Relaxed structures from a DFT study of a neutral P atom on Si's site in H-covered Si(001)-2×1

They can include metastable forms and reference structures, such as a clean host or a free molecule. Learned potentials proposed many of the starting structures, and made any amorphous part.

A slab (H48PSi223, net moment 0.9 μB), relaxed in r2SCAN+rVV10 with the first 64 atoms held:
272
Lattice="15.3748 0 0 0 15.3748 0 0 0 32.5" pbc="T T F"
H 1.133 1.922 6
H 2.711 1.922 6
H 4.977 1.922 6
H 6.554 1.922 6
H 8.82 1.922 6
H 10.398 1.922 6
H 12.664 1.922 6
H 14.242 1.922 6
H 1.133 5.766 6
H 2.711 5.766 6
H 4.977 5.766 6
H 6.554 5.766 6
H 8.82 5.766 6
H 10.398 5.766 6
H 12.664 5.766 6
H 14.242 5.766 6
H 1.133 9.609 6
H 2.711 9.609 6
H 4.977 9.609 6
H 6.554 9.609 6
H 8.82 9.609 6
H 10.398 9.609 6
H 12.664 9.609 6
H 14.242 9.609 6
H 1.133 13.453 6
H 2.711 13.453 6
H 4.977 13.453 6
H 6.554 13.453 6
H 8.82 13.453 6
H 10.398 13.453 6
H 12.664 13.453 6
H 14.242 13.453 6
Si 0 1.922 6.968
Si 3.844 1.922 6.968
Si 7.687 1.922 6.968
Si 11.531 1.922 6.968
Si 0 5.766 6.968
Si 3.844 5.766 6.968
Si 7.687 5.766 6.968
Si 11.531 5.766 6.968
Si 0 9.609 6.968
Si 3.844 9.609 6.968
Si 7.687 9.609 6.968
Si 11.531 9.609 6.968
Si 0 13.453 6.968
Si 3.844 13.453 6.968
Si 7.687 13.453 6.968
Si 11.531 13.453 6.968
Si 0 0 8.327
Si 3.844 0 8.327
Si 7.687 0 8.327
Si 11.531 0 8.327
Si 0 3.844 8.327
Si 3.844 3.844 8.327
Si 7.687 3.844 8.327
Si 11.531 3.844 8.327
Si 0 7.687 8.327
Si 3.844 7.687 8.327
Si 7.687 7.687 8.327
Si 11.531 7.687 8.327
Si 0 11.531 8.327
Si 3.844 11.531 8.327
Si 7.687 11.531 8.327
Si 11.531 11.531 8.327
Si 1.922 0 9.681
Si 5.766 0 9.687
Si 9.609 0 9.681
Si 13.453 0 9.687
Si 1.922 3.844 9.681
Si 5.766 3.844 9.687
Si 9.609 3.844 9.681
Si 13.453 3.844 9.687
Si 1.922 7.688 9.681
Si 5.765 7.687 9.687
Si 9.609 7.687 9.681
Si 13.453 7.687 9.688
Si 1.922 11.531 9.681
Si 5.766 11.531 9.687
Si 9.609 11.531 9.681
Si 13.453 11.531 9.687
Si 1.922 1.922 11.036
Si 5.765 1.922 11.049
Si 9.609 1.922 11.037
Si 13.453 1.922 11.048
Si 1.922 5.765 11.037
Si 5.765 5.766 11.049
Si 9.609 5.765 11.037
Si 13.453 5.765 11.049
Si 1.922 9.609 11.037
Si 5.765 9.609 11.049
Si 9.609 9.609 11.037
Si 13.453 9.61 11.049
Si 1.922 13.453 11.036
Si 5.765 13.453 11.049
Si 9.609 13.453 11.037
Si 13.453 13.453 11.049
Si 0.007 1.922 12.4
Si 3.836 1.922 12.401
Si 7.694 1.921 12.401
Si 11.524 1.922 12.401
Si 0.008 5.765 12.402
Si 3.836 5.765 12.402
Si 7.695 5.765 12.402
Si 11.524 5.765 12.401
Si 0.007 9.61 12.401
Si 3.836 9.61 12.402
Si 7.694 9.609 12.402
Si 11.524 9.609 12.402
Si 0.008 13.453 12.4
Si 3.836 13.453 12.401
Si 7.694 13.453 12.401
Si 11.524 13.453 12.401
Si 0.013 0 13.758
Si 3.831 0 13.76
Si 7.698 0 13.76
Si 11.52 0 13.761
Si 0.012 3.843 13.76
Si 3.832 3.843 13.76
Si 7.698 3.843 13.761
Si 11.521 3.843 13.76
Si 0.011 7.687 13.759
Si 3.832 7.688 13.76
Si 7.698 7.687 13.76
Si 11.521 7.687 13.76
Si 0.012 11.532 13.76
Si 3.832 11.532 13.76
Si 7.698 11.531 13.761
Si 11.521 11.532 13.76
Si 1.922 0.001 15.143
Si 5.763 0 15.095
Si 9.609 0 15.142
Si 13.455 0 15.094
Si 1.922 3.842 15.143
Si 5.766 3.842 15.096
Si 9.609 3.842 15.142
Si 13.454 3.842 15.096
Si 1.922 7.688 15.142
Si 5.764 7.687 15.095
Si 9.61 7.687 15.141
Si 13.453 7.687 15.096
Si 1.921 11.533 15.142
Si 5.765 11.532 15.096
Si 9.609 11.533 15.142
Si 13.454 11.533 15.096
Si 5.763 1.92 16.445
Si 13.456 1.919 16.445
Si 5.765 5.765 16.444
Si 13.455 5.764 16.444
Si 5.764 9.61 16.444
Si 13.456 9.61 16.444
Si 5.763 13.454 16.446
Si 13.455 13.455 16.446
Si 1.923 1.922 16.514
Si 9.61 1.921 16.512
Si 1.921 5.765 16.51
Si 9.61 5.764 16.509
Si 1.921 9.611 16.51
Si 9.61 9.609 16.509
Si 1.922 13.453 16.513
Si 9.609 13.453 16.512
Si 3.88 1.921 17.84
Si 7.65 1.917 17.835
Si 11.569 1.915 17.834
Si 15.34 1.921 17.839
Si 3.876 5.765 17.834
Si 7.654 5.762 17.832
Si 11.566 5.762 17.833
Si 15.342 5.763 17.837
Si 3.878 9.612 17.835
Si 7.652 9.612 17.831
Si 11.569 9.612 17.832
Si 15.34 9.61 17.838
Si 3.877 13.456 17.839
Si 7.652 13.456 17.835
Si 11.567 13.459 17.835
Si 15.341 13.452 17.839
Si 3.893 0.001 19.201
Si 7.639 0 19.2
Si 11.579 0 19.201
Si 15.326 -0.001 19.198
Si 3.891 3.846 19.197
Si 7.634 3.84 19.189
Si 11.587 3.837 19.188
Si 15.326 3.843 19.198
Si 3.886 7.689 19.189
Si 7.638 7.687 19.185
Si 11.589 7.688 19.184
Si 15.328 7.687 19.194
Si 3.891 11.532 19.196
Si 7.633 11.532 19.189
Si 11.586 11.535 19.189
Si 15.326 11.53 19.199
Si 9.609 3.816 20.432
Si 9.616 7.687 20.431
Si 9.607 11.555 20.433
Si 1.922 0 20.456
Si 9.608 -0.001 20.461
Si 1.921 3.843 20.455
Si 1.923 7.687 20.455
Si 1.921 11.533 20.455
Si 5.761 7.69 20.635
Si 13.451 7.688 20.647
Si 5.766 0.001 20.656
Si 13.451 0 20.654
Si 5.771 3.839 20.653
Si 13.454 3.837 20.652
Si 5.77 11.534 20.651
Si 13.452 11.533 20.653
Si 9.633 5.748 21.712
Si 9.627 9.625 21.72
Si 1.921 1.921 21.777
Si 9.609 1.919 21.778
Si 1.922 5.765 21.774
Si 1.921 9.61 21.774
Si 1.921 13.454 21.777
Si 9.608 13.453 21.774
Si 5.748 5.774 22.034
Si 13.46 5.768 22.041
Si 5.746 9.603 22.033
Si 13.457 9.605 22.044
Si 5.765 1.923 22.053
Si 13.453 1.919 22.052
Si 5.764 13.451 22.051
Si 13.453 13.453 22.052
Si 7.824 5.703 23.191
Si 11.406 5.732 23.246
Si 7.814 9.67 23.199
Si 0.112 1.921 23.28
Si 3.73 1.919 23.279
Si 7.8 1.924 23.278
Si 11.417 1.911 23.278
Si 0.115 5.764 23.28
Si 3.726 5.764 23.285
Si 0.114 9.611 23.281
Si 3.725 9.609 23.284
Si 11.406 9.638 23.251
Si 0.113 13.454 23.279
Si 3.729 13.454 23.279
Si 7.801 13.451 23.274
Si 11.414 13.459 23.275
P 8.439 7.681 24.229
Si 10.778 7.681 24.387
Si 0.719 0 24.5
Si 3.124 -0.001 24.501
Si 0.719 3.842 24.5
Si 3.124 3.839 24.5
Si 8.417 3.844 24.495
Si 10.813 3.833 24.491
Si 0.716 7.687 24.499
Si 3.121 7.687 24.502
Si 0.719 11.533 24.5
Si 3.124 11.534 24.5
Si 8.415 11.534 24.496
Si 10.81 11.542 24.491
Si 8.407 15.373 24.492
Si 10.806 15.371 24.495
H 7.955 7.677 25.559
H 0.182 -0.001 25.894
H 3.664 -0.001 25.893
H 0.182 3.848 25.893
H 3.662 3.844 25.894
H 7.843 3.902 25.872
H 11.356 3.868 25.881
H 0.179 7.687 25.893
H 3.66 7.686 25.895
H 11.041 7.683 25.856
H 0.182 11.529 25.893
H 3.662 11.529 25.894
H 7.843 11.483 25.874
H 11.354 11.51 25.881
H 7.864 15.372 25.883
H 11.351 15.37 25.886

A slab (H48PSi223, net moment 0.9 μB), relaxed in r2SCAN+rVV10 with the first 64 atoms held:
272
Lattice="15.3748 0 0 0 15.3748 0 0 0 32.5" pbc="T T F"
H 1.133 1.922 6
H 2.711 1.922 6
H 4.977 1.922 6
H 6.554 1.922 6
H 8.82 1.922 6
H 10.398 1.922 6
H 12.664 1.922 6
H 14.242 1.922 6
H 1.133 5.766 6
H 2.711 5.766 6
H 4.977 5.766 6
H 6.554 5.766 6
H 8.82 5.766 6
H 10.398 5.766 6
H 12.664 5.766 6
H 14.242 5.766 6
H 1.133 9.609 6
H 2.711 9.609 6
H 4.977 9.609 6
H 6.554 9.609 6
H 8.82 9.609 6
H 10.398 9.609 6
H 12.664 9.609 6
H 14.242 9.609 6
H 1.133 13.453 6
H 2.711 13.453 6
H 4.977 13.453 6
H 6.554 13.453 6
H 8.82 13.453 6
H 10.398 13.453 6
H 12.664 13.453 6
H 14.242 13.453 6
Si 0 1.922 6.968
Si 3.844 1.922 6.968
Si 7.687 1.922 6.968
Si 11.531 1.922 6.968
Si 0 5.766 6.968
Si 3.844 5.766 6.968
Si 7.687 5.766 6.968
Si 11.531 5.766 6.968
Si 0 9.609 6.968
Si 3.844 9.609 6.968
Si 7.687 9.609 6.968
Si 11.531 9.609 6.968
Si 0 13.453 6.968
Si 3.844 13.453 6.968
Si 7.687 13.453 6.968
Si 11.531 13.453 6.968
Si 0 0 8.327
Si 3.844 0 8.327
Si 7.687 0 8.327
Si 11.531 0 8.327
Si 0 3.844 8.327
Si 3.844 3.844 8.327
Si 7.687 3.844 8.327
Si 11.531 3.844 8.327
Si 0 7.687 8.327
Si 3.844 7.687 8.327
Si 7.687 7.687 8.327
Si 11.531 7.687 8.327
Si 0 11.531 8.327
Si 3.844 11.531 8.327
Si 7.687 11.531 8.327
Si 11.531 11.531 8.327
Si 1.922 0 9.681
Si 5.766 0 9.687
Si 9.61 0 9.681
Si 13.453 0 9.687
Si 1.922 3.844 9.681
Si 5.766 3.843 9.687
Si 9.609 3.844 9.681
Si 13.453 3.844 9.687
Si 1.922 7.687 9.681
Si 5.766 7.687 9.687
Si 9.609 7.687 9.681
Si 13.453 7.687 9.687
Si 1.922 11.531 9.681
Si 5.766 11.531 9.687
Si 9.61 11.531 9.681
Si 13.453 11.531 9.687
Si 1.922 1.921 11.037
Si 5.766 1.921 11.048
Si 9.61 1.922 11.037
Si 13.453 1.922 11.048
Si 1.921 5.765 11.037
Si 5.766 5.766 11.048
Si 9.61 5.765 11.037
Si 13.453 5.765 11.048
Si 1.921 9.609 11.037
Si 5.765 9.609 11.048
Si 9.61 9.609 11.037
Si 13.453 9.609 11.048
Si 1.921 13.453 11.038
Si 5.766 13.452 11.048
Si 9.61 13.453 11.038
Si 13.453 13.454 11.048
Si 0.007 1.922 12.402
Si 3.837 1.92 12.401
Si 7.695 1.921 12.401
Si 11.525 1.921 12.401
Si 0.006 5.766 12.403
Si 3.837 5.765 12.402
Si 7.694 5.765 12.401
Si 11.526 5.765 12.402
Si 0.007 9.61 12.402
Si 3.836 9.609 12.401
Si 7.695 9.61 12.401
Si 11.525 9.609 12.401
Si 0.005 13.454 12.403
Si 3.837 13.452 12.4
Si 7.695 13.453 12.401
Si 11.526 13.452 12.402
Si 0.01 0.001 13.762
Si 3.833 -0.002 13.76
Si 7.7 -0.001 13.76
Si 11.523 0 13.761
Si 0.01 3.843 13.761
Si 3.833 3.842 13.76
Si 7.699 3.843 13.759
Si 11.523 3.843 13.76
Si 0.011 7.688 13.761
Si 3.833 7.688 13.76
Si 7.699 7.688 13.759
Si 11.522 7.687 13.76
Si 0.008 11.531 13.761
Si 3.832 11.531 13.76
Si 7.699 11.531 13.76
Si 11.522 11.53 13.761
Si 1.921 -0.001 15.141
Si 13.453 0 15.101
Si 1.923 3.843 15.141
Si 5.766 3.842 15.095
Si 9.611 3.841 15.14
Si 13.453 3.842 15.099
Si 1.922 7.688 15.142
Si 5.766 7.688 15.095
Si 9.61 7.688 15.139
Si 13.454 7.688 15.099
Si 1.921 11.532 15.14
Si 5.765 11.532 15.095
Si 9.612 11.531 15.141
Si 13.452 11.529 15.102
Si 5.766 15.373 15.095
Si 9.611 15.373 15.141
Si 5.766 1.919 16.444
Si 5.766 5.765 16.441
Si 13.456 5.765 16.448
Si 5.765 9.611 16.444
Si 5.765 13.452 16.446
Si 1.923 1.921 16.51
Si 9.614 1.92 16.509
Si 13.454 1.922 16.454
Si 1.923 5.765 16.508
Si 9.613 5.764 16.506
Si 1.922 9.611 16.508
Si 9.613 9.61 16.509
Si 13.453 9.606 16.454
Si 1.919 13.452 16.509
Si 9.611 13.452 16.512
Si 13.453 13.452 16.45
Si 3.879 1.92 17.837
Si 7.658 1.91 17.832
Si 11.562 1.92 17.845
Si 15.346 1.917 17.842
Si 3.88 5.766 17.834
Si 7.654 5.764 17.827
Si 11.568 5.764 17.837
Si 15.344 5.764 17.839
Si 3.877 9.615 17.834
Si 7.657 9.614 17.832
Si 11.562 9.611 17.845
Si 15.346 9.608 17.842
Si 3.876 13.453 17.833
Si 7.653 13.451 17.834
Si 11.567 13.452 17.842
Si 15.339 13.451 17.841
Si 3.893 3.847 19.194
Si 7.644 3.838 19.178
Si 11.587 3.849 19.199
Si 15.334 3.842 19.198
Si 3.891 7.687 19.19
Si 7.642 7.688 19.178
Si 11.584 7.681 19.2
Si 15.334 7.684 19.199
Si 3.889 11.535 19.194
Si 7.639 11.532 19.196
Si 11.58 11.533 19.204
Si 15.325 11.53 19.203
Si 3.889 15.372 19.196
Si 7.64 15.369 19.197
Si 11.581 15.372 19.204
Si 15.325 15.371 19.202
Si 9.604 3.822 20.446
Si 9.601 7.702 20.447
Si 1.931 3.841 20.461
Si 1.93 7.688 20.46
Si 1.922 11.532 20.458
Si 9.608 11.538 20.458
Si 1.921 15.372 20.458
Si 9.607 15.363 20.459
Si 5.778 3.828 20.635
Si 5.777 7.701 20.633
Si 5.762 11.541 20.644
Si 5.764 15.363 20.646
Si 13.461 3.839 20.652
Si 13.46 7.688 20.652
Si 13.452 11.531 20.661
Si 13.454 15.369 20.661
Si 9.648 5.761 21.74
Si 1.921 1.918 21.778
Si 9.612 1.912 21.771
Si 1.956 5.764 21.78
Si 1.922 9.611 21.778
Si 9.609 9.616 21.771
Si 9.606 13.449 21.792
Si 1.921 13.451 21.782
Si 5.756 1.912 22.036
Si 5.77 5.769 21.996
Si 13.478 5.763 22.036
Si 5.753 9.616 22.034
Si 13.457 1.921 22.055
Si 13.454 9.604 22.056
Si 5.763 13.452 22.052
Si 13.451 13.45 22.061
P 7.841 5.762 23.175
Si 0.118 1.921 23.287
Si 3.732 1.914 23.277
Si 7.791 1.921 23.254
Si 11.414 1.915 23.279
Si 0.139 5.765 23.282
Si 3.767 5.763 23.303
Si 11.44 5.758 23.276
Si 0.117 9.607 23.286
Si 3.731 9.613 23.277
Si 7.786 9.604 23.252
Si 11.41 9.608 23.28
Si 11.416 13.447 23.294
Si 0.113 13.452 23.287
Si 3.731 13.45 23.282
Si 7.793 13.451 23.289
Si 8.416 3.869 24.406
Si 8.407 7.654 24.402
Si 0.723 -0.001 24.506
Si 8.405 0.014 24.505
Si 10.806 0 24.505
Si 0.736 3.843 24.504
Si 3.144 3.834 24.505
Si 10.807 3.843 24.479
Si 0.736 7.687 24.503
Si 3.143 7.693 24.505
Si 10.798 7.676 24.474
Si 0.723 11.53 24.506
Si 3.128 11.53 24.504
Si 8.4 11.511 24.505
Si 10.802 11.521 24.507
Si 3.128 15.371 24.503
H 7.781 4.088 25.738
H 7.773 7.435 25.735
H 0.187 0.003 25.9
H 3.67 0.002 25.895
H 7.858 0.029 25.895
H 11.34 0.015 25.9
H 3.682 3.825 25.898
H 0.205 3.853 25.899
H 11.281 3.87 25.895
H 0.203 7.68 25.899
H 3.68 7.698 25.898
H 11.26 7.652 25.894
H 0.187 11.526 25.9
H 3.67 11.524 25.896
H 7.854 11.499 25.895
H 11.34 11.506 25.9

A slab (H48PSi223, net moment 0.9 μB), relaxed in r2SCAN+rVV10 with the first 64 atoms held:
272
Lattice="15.3748 0 0 0 15.3748 0 0 0 32.5" pbc="T T F"
H 1.133 1.922 6
H 2.711 1.922 6
H 4.977 1.922 6
H 6.554 1.922 6
H 8.82 1.922 6
H 10.398 1.922 6
H 12.664 1.922 6
H 14.242 1.922 6
H 1.133 5.766 6
H 2.711 5.766 6
H 4.977 5.766 6
H 6.554 5.766 6
H 8.82 5.766 6
H 10.398 5.766 6
H 12.664 5.766 6
H 14.242 5.766 6
H 1.133 9.609 6
H 2.711 9.609 6
H 4.977 9.609 6
H 6.554 9.609 6
H 8.82 9.609 6
H 10.398 9.609 6
H 12.664 9.609 6
H 14.242 9.609 6
H 1.133 13.453 6
H 2.711 13.453 6
H 4.977 13.453 6
H 6.554 13.453 6
H 8.82 13.453 6
H 10.398 13.453 6
H 12.664 13.453 6
H 14.242 13.453 6
Si 0 1.922 6.968
Si 3.844 1.922 6.968
Si 7.687 1.922 6.968
Si 11.531 1.922 6.968
Si 0 5.766 6.968
Si 3.844 5.766 6.968
Si 7.687 5.766 6.968
Si 11.531 5.766 6.968
Si 0 9.609 6.968
Si 3.844 9.609 6.968
Si 7.687 9.609 6.968
Si 11.531 9.609 6.968
Si 0 13.453 6.968
Si 3.844 13.453 6.968
Si 7.687 13.453 6.968
Si 11.531 13.453 6.968
Si 0 0 8.327
Si 3.844 0 8.327
Si 7.687 0 8.327
Si 11.531 0 8.327
Si 0 3.844 8.327
Si 3.844 3.844 8.327
Si 7.687 3.844 8.327
Si 11.531 3.844 8.327
Si 0 7.687 8.327
Si 3.844 7.687 8.327
Si 7.687 7.687 8.327
Si 11.531 7.687 8.327
Si 0 11.531 8.327
Si 3.844 11.531 8.327
Si 7.687 11.531 8.327
Si 11.531 11.531 8.327
Si 1.922 0 9.681
Si 5.766 0 9.687
Si 9.609 0 9.681
Si 13.453 -0.001 9.687
Si 1.922 3.844 9.681
Si 5.765 3.844 9.687
Si 9.609 3.843 9.681
Si 13.453 3.843 9.687
Si 1.922 7.688 9.681
Si 5.766 7.687 9.687
Si 9.609 7.688 9.681
Si 13.453 7.688 9.687
Si 1.922 11.531 9.681
Si 5.766 11.531 9.687
Si 9.609 11.531 9.681
Si 13.453 11.532 9.687
Si 1.922 1.921 11.037
Si 5.766 1.922 11.048
Si 9.61 1.921 11.037
Si 13.453 1.921 11.047
Si 1.921 5.766 11.037
Si 5.766 5.766 11.048
Si 9.61 5.765 11.037
Si 13.453 5.766 11.047
Si 1.921 9.61 11.037
Si 5.766 9.609 11.048
Si 9.61 9.61 11.037
Si 13.453 9.611 11.047
Si 1.922 13.453 11.038
Si 5.766 13.453 11.049
Si 9.609 13.453 11.038
Si 13.453 13.453 11.049
Si 0.007 1.921 12.401
Si 3.837 1.921 12.402
Si 7.694 1.922 12.401
Si 11.525 1.92 12.401
Si 0.006 5.766 12.401
Si 3.836 5.765 12.401
Si 7.695 5.766 12.401
Si 11.525 5.765 12.401
Si 0.006 9.611 12.401
Si 3.837 9.609 12.401
Si 7.695 9.61 12.402
Si 11.524 9.61 12.401
Si 0.007 13.454 12.402
Si 3.837 13.452 12.403
Si 7.695 13.454 12.403
Si 11.524 13.452 12.402
Si 0.012 0.001 13.763
Si 3.832 0 13.762
Si 7.699 0.001 13.762
Si 11.52 -0.001 13.761
Si 0.01 3.843 13.759
Si 3.832 3.844 13.759
Si 7.7 3.844 13.76
Si 11.522 3.842 13.759
Si 0.009 7.689 13.759
Si 3.832 7.687 13.76
Si 7.699 7.687 13.759
Si 11.521 7.688 13.759
Si 0.011 11.532 13.761
Si 3.832 11.53 13.762
Si 7.699 11.531 13.762
Si 11.52 11.531 13.763
Si 1.923 0.001 15.145
Si 5.765 0 15.097
Si 9.61 0.001 15.143
Si 13.453 -0.001 15.097
Si 1.92 3.843 15.139
Si 5.766 3.843 15.094
Si 9.611 3.841 15.139
Si 13.454 3.843 15.097
Si 1.92 7.69 15.139
Si 5.765 7.688 15.094
Si 9.611 7.688 15.139
Si 13.452 7.688 15.097
Si 1.921 11.531 15.143
Si 5.766 11.531 15.097
Si 9.608 11.53 15.146
Si 13.453 11.533 15.097
Si 5.766 1.923 16.447
Si 13.453 1.92 16.446
Si 5.766 5.766 16.442
Si 13.453 5.766 16.445
Si 5.765 9.608 16.447
Si 13.453 9.611 16.446
Si 5.766 13.453 16.448
Si 13.453 13.453 16.449
Si 1.922 1.926 16.514
Si 9.611 1.923 16.513
Si 1.916 5.767 16.503
Si 9.615 5.764 16.504
Si 1.92 9.608 16.513
Si 9.609 9.605 16.514
Si 1.919 13.453 16.512
Si 9.612 13.453 16.512
Si 3.884 1.925 17.843
Si 7.649 1.919 17.84
Si 11.569 1.92 17.839
Si 15.338 1.919 17.839
Si 3.871 5.768 17.826
Si 7.66 5.763 17.826
Si 11.566 5.766 17.838
Si 15.34 5.765 17.838
Si 3.882 9.612 17.839
Si 7.647 9.606 17.843
Si 11.568 9.612 17.839
Si 15.337 9.611 17.839
Si 3.876 13.455 17.836
Si 7.656 13.451 17.837
Si 11.566 13.455 17.843
Si 15.34 13.451 17.843
Si 3.891 0.002 19.197
Si 11.584 0.002 19.203
Si 15.324 -0.001 19.202
Si 11.586 3.843 19.195
Si 15.32 3.842 19.195
Si 3.885 3.858 19.193
Si 7.65 3.85 19.19
Si 3.882 7.681 19.19
Si 7.647 7.673 19.194
Si 11.586 7.689 19.195
Si 15.32 7.688 19.195
Si 3.888 11.533 19.197
Si 7.641 11.529 19.197
Si 11.582 11.532 19.202
Si 15.322 11.529 19.203
Si 7.644 15.373 19.197
Si 1.916 3.836 20.448
Si 9.614 3.835 20.448
Si 1.917 7.696 20.447
Si 9.615 7.695 20.449
Si 1.919 11.534 20.458
Si 9.61 11.533 20.457
Si 1.922 15.372 20.457
Si 9.613 15.372 20.458
Si 5.767 0.006 20.642
Si 5.771 3.833 20.63
Si 5.76 7.698 20.629
Si 5.765 11.525 20.642
Si 13.454 0.004 20.664
Si 13.454 3.843 20.66
Si 13.452 7.688 20.66
Si 13.453 11.527 20.664
Si 1.925 5.767 21.746
Si 9.606 5.764 21.747
Si 1.924 1.919 21.779
Si 9.61 1.919 21.781
Si 1.922 9.612 21.78
Si 9.608 9.612 21.779
Si 1.92 13.453 21.782
Si 9.611 13.452 21.782
P 5.766 5.766 22.011
Si 5.766 13.453 22.049
Si 5.769 1.925 22.052
Si 13.454 1.928 22.063
Si 13.453 5.765 22.057
Si 5.763 9.606 22.051
Si 13.452 9.603 22.063
Si 13.453 13.453 22.057
Si 3.736 5.769 23.239
Si 7.795 5.761 23.24
Si 0.123 1.927 23.291
Si 3.74 1.907 23.274
Si 7.795 1.909 23.278
Si 11.413 1.923 23.292
Si 0.137 5.767 23.275
Si 11.395 5.764 23.275
Si 0.119 9.608 23.292
Si 3.737 9.622 23.278
Si 7.791 9.623 23.274
Si 11.409 9.603 23.291
Si 0.114 13.454 23.287
Si 3.732 13.453 23.279
Si 7.799 13.453 23.28
Si 11.417 13.451 23.287
Si 0.725 0.001 24.507
Si 3.177 3.844 24.475
Si 8.361 3.843 24.481
Si 0.767 3.854 24.493
Si 10.771 3.85 24.494
Si 0.761 7.681 24.494
Si 3.171 7.688 24.48
Si 8.354 7.687 24.475
Si 10.764 7.677 24.493
Si 0.723 11.534 24.508
Si 3.127 11.537 24.506
Si 8.402 11.536 24.505
Si 10.806 11.53 24.507
Si 3.13 15.369 24.505
Si 8.405 15.368 24.506
Si 10.808 15.372 24.508
H 0.192 0.005 25.902
H 3.676 0.002 25.895
H 7.86 0 25.896
H 11.343 -0.001 25.902
H 0.265 3.871 25.899
H 3.733 3.883 25.86
H 7.805 3.882 25.865
H 11.278 3.868 25.899
H 3.728 7.647 25.864
H 7.799 7.648 25.86
H 0.254 7.663 25.899
H 11.267 7.66 25.899
H 0.189 11.531 25.902
H 3.672 11.531 25.896
H 7.855 11.529 25.895
H 11.339 11.525 25.902
